Relaxed structures from a DFT study of Ni(EtCp)2 adsorbed on Al/Ni-terminated NiAl(110)

They can include metastable forms and reference structures, such as a clean host or a free molecule. Learned potentials proposed many of the starting structures, and made any amorphous part.

A slab (Al56C14H18Ni57, net moment 1.4 μB), relaxed in rev-vdW-DF2 with the first 56 atoms held:
145
Lattice="14.112 0 0 -4.704 11.6418 0 0 0 27.5" pbc="T T F"
Ni 0 0 6
Ni 7.056 0 6
Al 4.704 0.832 6
Al 11.76 0.832 6
Ni 2.352 1.663 6
Ni 9.408 1.663 6
Al 0 2.495 6
Al 7.056 2.495 6
Ni 4.704 3.326 6
Ni 11.76 3.326 6
Al 2.352 4.158 6
Al 9.408 4.158 6
Ni 0 4.989 6
Ni 7.056 4.989 6
Al -2.352 5.821 6
Al 4.704 5.821 6
Ni 2.352 6.652 6
Ni 9.408 6.652 6
Al 0 7.484 6
Al 7.056 7.484 6
Ni -2.352 8.316 6
Ni 4.704 8.316 6
Al 2.352 9.147 6
Al 9.408 9.147 6
Ni 0 9.979 6
Ni 7.056 9.979 6
Al -2.352 10.81 6
Al 4.704 10.81 6
Ni 3.528 0 8.037
Ni 10.584 0 8.037
Al 1.176 0.832 8.037
Al 8.232 0.832 8.037
Ni 5.88 1.663 8.037
Ni 12.936 1.663 8.037
Al 3.528 2.495 8.037
Al 10.584 2.495 8.037
Ni 1.176 3.326 8.037
Ni 8.232 3.326 8.037
Al -1.176 4.158 8.037
Al 5.88 4.158 8.037
Ni 3.528 4.989 8.037
Ni 10.584 4.989 8.037
Al 1.176 5.821 8.037
Al 8.232 5.821 8.037
Ni -1.176 6.652 8.037
Ni 5.88 6.652 8.037
Al 3.528 7.484 8.037
Al 10.584 7.484 8.037
Ni 1.176 8.316 8.037
Ni 8.232 8.316 8.037
Al -1.176 9.147 8.037
Al 5.88 9.147 8.037
Ni -3.528 9.979 8.037
Ni 3.528 9.979 8.037
Al 1.176 10.81 8.037
Al 8.232 10.81 8.037
Ni 7.056 0 10.04
Ni 2.353 1.661 10.042
Ni 9.413 1.663 10.041
Ni 11.761 3.325 10.045
Ni -0.003 4.987 10.039
Ni 7.058 4.99 10.039
Ni 2.353 6.651 10.04
Ni 9.409 6.651 10.043
Ni -2.352 8.313 10.044
Ni 4.705 8.317 10.04
Ni -0.001 9.974 10.04
Ni 7.057 9.977 10.044
Ni -4.704 11.64 10.042
Al 4.704 0.827 10.072
Al 11.762 0.83 10.076
Al -0.002 2.492 10.071
Al 7.061 2.495 10.07
Ni 4.704 3.325 10.056
Al 2.351 4.157 10.073
Al 9.411 4.157 10.074
Al -2.352 5.819 10.075
Al 4.706 5.821 10.075
Al 0.001 7.481 10.075
Al 7.058 7.484 10.073
Al 2.353 9.145 10.075
Al 9.408 9.145 10.076
Al -2.354 10.806 10.071
Al 4.705 10.809 10.075
Ni 5.889 1.66 11.992
Ni 12.939 1.661 12.002
Ni 1.171 3.319 11.993
Ni 8.24 3.322 12.001
Ni 3.531 4.981 12.002
Ni 10.586 4.986 12.002
Ni -1.178 6.65 12.001
Ni 5.886 6.655 11.999
Ni 1.178 8.311 12.001
Ni 8.233 8.314 12.002
Ni -3.526 9.974 12.001
Ni 3.53 9.976 12.001
Ni -1.18 11.63 11.994
Ni 5.884 11.639 12.002
Al 1.174 0.825 12.187
Al 8.238 0.825 12.182
Al 3.529 2.48 12.19
Al 10.588 2.49 12.197
Al -1.174 4.156 12.2
Al 5.895 4.16 12.185
Al 1.171 5.818 12.182
Al 8.236 5.819 12.192
Al 3.53 7.483 12.186
Al 10.583 7.481 12.198
Al -1.174 9.142 12.197
Al 5.881 9.145 12.198
Al 1.177 10.806 12.186
Al 8.234 10.808 12.197
H 7.948 3.149 14.682
H 3.106 4.808 14.91
H 2.761 2.119 15.005
C 3.89 4.065 15.038
C 3.712 2.645 15.061
C 5.279 4.336 15.241
C 4.99 2.05 15.304
H 5.731 5.324 15.295
H 7.608 0.774 15.404
H 5.179 0.983 15.391
C 5.968 3.09 15.425
C 7.441 2.935 15.647
C 7.867 1.555 16.137
H 8.956 1.516 16.282
H 7.787 3.721 16.34
H 1.191 3.842 16.317
Ni 4.478 3.308 16.957
H 7.381 1.298 17.092
H -0.064 4.81 17.118
C 0.797 4.151 17.297
H 2.167 5.802 17.618
H 0.425 3.252 17.809
C 1.864 4.87 18.124
H 2.375 1.928 18.377
C 3.094 4.059 18.414
C 3.187 2.634 18.532
H 4.672 5.641 18.638
C 4.404 4.586 18.668
C 4.537 2.292 18.844
C 5.291 3.502 18.932
H 4.926 1.285 18.975
H 6.355 3.58 19.14
H 1.423 5.184 19.088

A slab (Al56C14H18Ni57, net moment 1.4 μB), relaxed in rev-vdW-DF2 with the first 56 atoms held:
145
Lattice="14.112 0 0 -4.704 11.6418 0 0 0 27.5" pbc="T T F"
Ni 0 0 6
Ni 7.056 0 6
Al 4.704 0.832 6
Al 11.76 0.832 6
Ni 2.352 1.663 6
Ni 9.408 1.663 6
Al 0 2.495 6
Al 7.056 2.495 6
Ni 4.704 3.326 6
Ni 11.76 3.326 6
Al 2.352 4.158 6
Al 9.408 4.158 6
Ni 0 4.989 6
Ni 7.056 4.989 6
Al -2.352 5.821 6
Al 4.704 5.821 6
Ni 2.352 6.652 6
Ni 9.408 6.652 6
Al 0 7.484 6
Al 7.056 7.484 6
Ni -2.352 8.316 6
Ni 4.704 8.316 6
Al 2.352 9.147 6
Al 9.408 9.147 6
Ni 0 9.979 6
Ni 7.056 9.979 6
Al -2.352 10.81 6
Al 4.704 10.81 6
Ni 3.528 0 8.037
Ni 10.584 0 8.037
Al 1.176 0.832 8.037
Al 8.232 0.832 8.037
Ni 5.88 1.663 8.037
Ni 12.936 1.663 8.037
Al 3.528 2.495 8.037
Al 10.584 2.495 8.037
Ni 1.176 3.326 8.037
Ni 8.232 3.326 8.037
Al -1.176 4.158 8.037
Al 5.88 4.158 8.037
Ni 3.528 4.989 8.037
Ni 10.584 4.989 8.037
Al 1.176 5.821 8.037
Al 8.232 5.821 8.037
Ni -1.176 6.652 8.037
Ni 5.88 6.652 8.037
Al 3.528 7.484 8.037
Al 10.584 7.484 8.037
Ni 1.176 8.316 8.037
Ni 8.232 8.316 8.037
Al -1.176 9.147 8.037
Al 5.88 9.147 8.037
Ni -3.528 9.979 8.037
Ni 3.528 9.979 8.037
Al 1.176 10.81 8.037
Al 8.232 10.81 8.037
Ni 7.059 0 10.04
Ni 2.353 1.662 10.04
Ni 9.409 1.661 10.044
Ni 4.707 3.329 10.039
Ni 11.76 3.324 10.043
Ni -0.001 4.986 10.042
Ni 7.057 4.988 10.044
Ni 9.407 6.649 10.041
Ni 2.352 6.655 10.043
Ni -2.353 8.315 10.04
Ni 4.708 8.316 10.043
Ni 7.058 9.978 10.045
Ni 9.405 11.64 10.038
Al 4.706 0.833 10.073
Al 11.76 0.831 10.075
Al 0.001 2.493 10.075
Al 7.059 2.495 10.073
Al 2.353 4.157 10.076
Al 9.408 4.156 10.076
Al 4.705 5.822 10.075
Al 11.759 5.818 10.073
Al -0.001 7.479 10.069
Al 7.057 7.483 10.076
Al 2.357 9.146 10.072
Al 9.405 9.144 10.07
Ni 0 9.979 10.056
Al -2.352 10.811 10.078
Al 4.707 10.81 10.074
Ni 5.887 1.664 11.996
Ni 12.934 1.66 12.001
Ni 1.177 3.322 12.002
Ni 8.233 3.324 12.002
Ni 3.533 4.992 12.002
Ni 10.585 4.984 12.002
Ni -1.173 6.64 11.999
Ni 5.882 6.649 12.002
Ni 1.178 8.307 11.991
Ni 8.235 8.315 12.002
Ni -3.537 9.969 11.992
Ni 3.539 9.976 11.999
Ni -1.162 11.638 12.008
Ni 5.883 11.639 12.002
Al 1.172 0.829 12.178
Al 8.235 0.83 12.195
Al 3.531 2.501 12.176
Al 10.584 2.492 12.199
Al -1.175 4.151 12.195
Al 5.881 4.155 12.198
Al 1.181 5.816 12.189
Al 8.234 5.819 12.198
Al 3.531 7.484 12.196
Al 10.583 7.476 12.18
Al -1.179 9.128 12.185
Al 5.885 9.144 12.199
Al 1.196 10.801 12.185
Al 8.234 10.809 12.201
H 3.686 0.349 14.694
H -0.822 6.764 14.728
H -2.531 9.762 14.919
C -0.652 10.993 14.925
C -1.451 9.805 15.039
C 0.698 10.648 15.243
H 10.963 7.492 15.319
H 1.542 11.334 15.272
C -0.605 8.73 15.468
C 0.723 9.263 15.585
C -1.004 7.304 15.682
H 1.48 0.456 15.866
H 1.605 8.693 15.871
C -2.462 7.104 16.088
H 11.426 6.035 16.207
H 0.797 2.014 16.369
H -0.325 6.846 16.421
C 1.235 1.077 16.741
Ni -0.554 10.288 16.947
H 3.198 1.957 17.015
H -2.691 7.617 17.035
H 0.457 0.552 17.316
C 2.473 1.359 17.593
C 3.171 0.141 18.126
H -3.14 10.212 18.22
H 5.277 0.876 18.388
C -2.108 10.5 18.405
C 4.557 0.067 18.494
H 2.184 1.993 18.451
C -1.087 9.647 18.922
C 0.127 10.399 18.982
H -1.208 8.606 19.208
H 1.092 10.03 19.318

A slab (Al56C14H18Ni57, net moment 1.4 μB), relaxed in rev-vdW-DF2 with the first 56 atoms held:
145
Lattice="14.112 0 0 -4.704 11.6418 0 0 0 27.5" pbc="T T F"
Ni 0 0 6
Ni 7.056 0 6
Al 4.704 0.832 6
Al 11.76 0.832 6
Ni 2.352 1.663 6
Ni 9.408 1.663 6
Al 0 2.495 6
Al 7.056 2.495 6
Ni 4.704 3.326 6
Ni 11.76 3.326 6
Al 2.352 4.158 6
Al 9.408 4.158 6
Ni 0 4.989 6
Ni 7.056 4.989 6
Al -2.352 5.821 6
Al 4.704 5.821 6
Ni 2.352 6.652 6
Ni 9.408 6.652 6
Al 0 7.484 6
Al 7.056 7.484 6
Ni -2.352 8.316 6
Ni 4.704 8.316 6
Al 2.352 9.147 6
Al 9.408 9.147 6
Ni 0 9.979 6
Ni 7.056 9.979 6
Al -2.352 10.81 6
Al 4.704 10.81 6
Ni 3.528 0 8.037
Ni 10.584 0 8.037
Al 1.176 0.832 8.037
Al 8.232 0.832 8.037
Ni 5.88 1.663 8.037
Ni 12.936 1.663 8.037
Al 3.528 2.495 8.037
Al 10.584 2.495 8.037
Ni 1.176 3.326 8.037
Ni 8.232 3.326 8.037
Al -1.176 4.158 8.037
Al 5.88 4.158 8.037
Ni 3.528 4.989 8.037
Ni 10.584 4.989 8.037
Al 1.176 5.821 8.037
Al 8.232 5.821 8.037
Ni -1.176 6.652 8.037
Ni 5.88 6.652 8.037
Al 3.528 7.484 8.037
Al 10.584 7.484 8.037
Ni 1.176 8.316 8.037
Ni 8.232 8.316 8.037
Al -1.176 9.147 8.037
Al 5.88 9.147 8.037
Ni -3.528 9.979 8.037
Ni 3.528 9.979 8.037
Al 1.176 10.81 8.037
Al 8.232 10.81 8.037
Ni 0.003 -0.001 10.041
Ni 2.353 1.662 10.043
Ni 9.408 1.661 10.04
Ni 4.704 3.325 10.043
Ni 11.763 3.329 10.039
Ni 0.002 4.988 10.045
Ni 7.055 4.986 10.042
Ni 2.352 6.65 10.042
Ni 9.407 6.654 10.041
Ni -2.347 8.316 10.041
Ni 4.702 8.314 10.037
Ni 0.002 9.978 10.044
Ni 2.35 11.64 10.041
Al 4.704 0.831 10.075
Al 11.761 0.833 10.073
Al 0.003 2.496 10.072
Al 7.056 2.492 10.075
Al 2.353 4.157 10.076
Al 9.409 4.157 10.075
Al -2.351 5.822 10.075
Al 4.703 5.818 10.073
Al 0.002 7.483 10.076
Al 7.054 7.48 10.071
Al 2.35 9.145 10.073
Al 9.412 9.145 10.073
Ni 7.057 9.979 10.056
Al -2.348 10.811 10.072
Al 4.702 10.809 10.075
Ni 5.879 1.66 12.001
Ni 12.943 1.666 11.995
Ni 1.177 3.326 12.003
Ni 8.233 3.321 12.001
Ni 3.53 4.986 12.002
Ni 10.588 4.992 12.001
Ni -1.173 6.65 12.002
Ni 5.881 6.642 12
Ni 1.177 8.314 12.002
Ni 8.229 8.307 11.995
Ni -3.516 9.98 11.995
Ni 3.522 9.973 11.998
Ni -1.174 11.639 12.002
Ni 5.888 11.637 12.002
Al 1.18 0.832 12.192
Al 8.231 0.829 12.187
Al 3.529 2.493 12.198
Al 10.587 2.499 12.179
Al -1.175 4.156 12.199
Al 5.881 4.151 12.195
Al 1.178 5.82 12.199
Al 8.236 5.815 12.187
Al 3.527 7.48 12.186
Al 10.588 7.484 12.189
Al -1.173 9.144 12.199
Al 5.87 9.133 12.179
Al 1.177 10.809 12.2
Al 8.245 10.805 12.184
H 6.122 6.817 14.661
H 11.127 0.422 14.883
C 6.708 11.024 15.019
C 8.045 10.518 15.098
H 8.959 11.106 15.056
C 5.811 9.923 15.202
H 4.726 9.994 15.219
C 7.964 9.113 15.347
H 3.928 7.737 15.445
C 6.583 8.734 15.424
H 8.81 8.439 15.468
C 6.066 7.346 15.637
C 4.632 7.274 16.154
H 13.021 1.598 16.298
H 4.321 6.228 16.281
H 6.753 6.804 16.308
Ni 7.042 10.168 16.959
H 4.526 7.788 17.122
H 0.015 2.674 17.175
C 13.3 1.96 17.298
H 12.443 2.515 17.706
H 0.5 0.311 17.812
C 13.715 0.809 18.217
H 10.718 0.895 18.234
C 7.952 11.415 18.457
C 6.531 11.606 18.454
H 9.163 9.564 18.823
C 8.185 10.037 18.765
H 4.831 10.185 18.82
C 5.902 10.362 18.765
C 6.926 9.388 18.953
H -0.09 1.223 19.195
H 6.776 8.336 19.18

A slab (Al56C14H18Ni57, net moment 1.4 μB), relaxed in rev-vdW-DF2 with the first 56 atoms held:
145
Lattice="14.112 0 0 -4.704 11.6418 0 0 0 27.5" pbc="T T F"
Ni 0 0 6
Ni 7.056 0 6
Al 4.704 0.832 6
Al 11.76 0.832 6
Ni 2.352 1.663 6
Ni 9.408 1.663 6
Al 0 2.495 6
Al 7.056 2.495 6
Ni 4.704 3.326 6
Ni 11.76 3.326 6
Al 2.352 4.158 6
Al 9.408 4.158 6
Ni 0 4.989 6
Ni 7.056 4.989 6
Al -2.352 5.821 6
Al 4.704 5.821 6
Ni 2.352 6.652 6
Ni 9.408 6.652 6
Al 0 7.484 6
Al 7.056 7.484 6
Ni -2.352 8.316 6
Ni 4.704 8.316 6
Al 2.352 9.147 6
Al 9.408 9.147 6
Ni 0 9.979 6
Ni 7.056 9.979 6
Al -2.352 10.81 6
Al 4.704 10.81 6
Ni 3.528 0 8.037
Ni 10.584 0 8.037
Al 1.176 0.832 8.037
Al 8.232 0.832 8.037
Ni 5.88 1.663 8.037
Ni 12.936 1.663 8.037
Al 3.528 2.495 8.037
Al 10.584 2.495 8.037
Ni 1.176 3.326 8.037
Ni 8.232 3.326 8.037
Al -1.176 4.158 8.037
Al 5.88 4.158 8.037
Ni 3.528 4.989 8.037
Ni 10.584 4.989 8.037
Al 1.176 5.821 8.037
Al 8.232 5.821 8.037
Ni -1.176 6.652 8.037
Ni 5.88 6.652 8.037
Al 3.528 7.484 8.037
Al 10.584 7.484 8.037
Ni 1.176 8.316 8.037
Ni 8.232 8.316 8.037
Al -1.176 9.147 8.037
Al 5.88 9.147 8.037
Ni -3.528 9.979 8.037
Ni 3.528 9.979 8.037
Al 1.176 10.81 8.037
Al 8.232 10.81 8.037
Ni 7.059 -0.001 10.045
Ni 2.356 1.663 10.04
Ni 9.406 1.662 10.04
Ni 4.706 3.325 10.043
Ni 11.76 3.326 10.039
Ni 0.003 4.992 10.038
Ni 7.056 4.988 10.043
Ni 9.407 6.649 10.043
Ni 2.353 6.652 10.044
Ni -2.353 8.317 10.043
Ni 4.704 8.313 10.042
Ni 0.004 9.979 10.043
Ni 7.055 9.978 10.039
Ni 0.001 0 10.055
Al 4.708 0.832 10.073
Al 11.76 0.832 10.076
Al 0.002 2.496 10.072
Al 7.057 2.494 10.076
Al 2.355 4.159 10.072
Al 9.409 4.156 10.075
Al -2.352 5.821 10.076
Al 4.705 5.819 10.076
Al 0.001 7.485 10.075
Al 7.055 7.481 10.073
Al 2.354 9.146 10.076
Al 9.407 9.142 10.07
Al -2.347 10.809 10.072
Al 4.703 10.808 10.072
Ni 3.54 -0.001 11.998
Ni 5.883 1.661 12.002
Ni 12.95 1.659 12.003
Ni 1.183 3.328 11.993
Ni 8.231 3.323 12.002
Ni 3.529 4.988 12.002
Ni 10.585 4.985 12.002
Ni 5.882 6.649 12.002
Ni -1.172 6.655 12.002
Ni 1.179 8.313 12.002
Ni 8.234 8.306 12.001
Ni -3.527 9.968 11.992
Ni 3.531 9.978 12.002
Ni 5.875 11.634 11.996
Al 1.195 0.823 12.184
Al 8.235 0.831 12.201
Al 3.532 2.494 12.193
Al 10.584 2.492 12.184
Al -1.174 4.164 12.176
Al 5.881 4.155 12.198
Al 1.177 5.818 12.198
Al 8.233 5.815 12.196
Al 3.531 7.483 12.199
Al 10.588 7.479 12.191
Al -1.173 9.147 12.194
Al 5.88 9.142 12.183
Al 1.181 10.807 12.199
Al 8.229 10.794 12.183
H -0.623 2.128 14.75
H 8.408 8.532 14.729
H 11.732 0.086 14.997
C -0.371 1.091 14.957
C 12.813 0.003 15.086
C 0.941 0.582 15.211
H 1.862 1.161 15.221
H 6.174 9.522 15.309
C 8.837 10.469 15.46
C -3.89 10.839 15.531
C 8.283 9.096 15.678
H -3.071 10.165 15.776
H 11.397 2.53 16.023
C 6.811 9.063 16.082
H 6.469 8.027 16.208
H 8.905 8.571 16.422
H 10.948 4.152 16.586
C 11.267 3.155 16.919
Ni 13.829 0.345 16.959
H 6.64 9.605 17.025
H -0.773 3.758 17.137
H 10.448 2.724 17.513
C 12.562 3.246 17.729
C 13.108 1.932 18.207
H 11.308 0.589 18.339
H 1.19 2.371 18.392
C 12.376 0.731 18.485
C 0.372 1.664 18.514
H 12.391 3.889 18.612
C 8.589 11.379 18.941
C 0.487 0.317 18.963
H 8.34 10.356 19.213
H -3.298 11.456 19.25
